Relaxed surfaces of Se3Bi2As2 (R-3m)

Miller indices refer to the conventional cell with roughly a = 4.0 Å, c = 40.6 Å. A slab's termination, or an adsorbate's site, needn't be the most stable one. Unless it was free, the lattice is the bulk crystal's, which may come from another functional.

A (0001) slab (2 As, 2 Bi and 3 Se atoms), relaxed in r2SCAN+D4 with the first 3 atoms held:
7
Lattice="4.0168 0 0 -2.0084 3.4787 0 0 0 25.4146" pbc="T T F"
Se 2.008 1.16 10.972
Bi 0 0 12.594
Se 0 2.319 14.578
As 0 0 7.187
As 0 2.319 8.431
Bi 2.008 1.16 16.571
Se 0 0 18.183
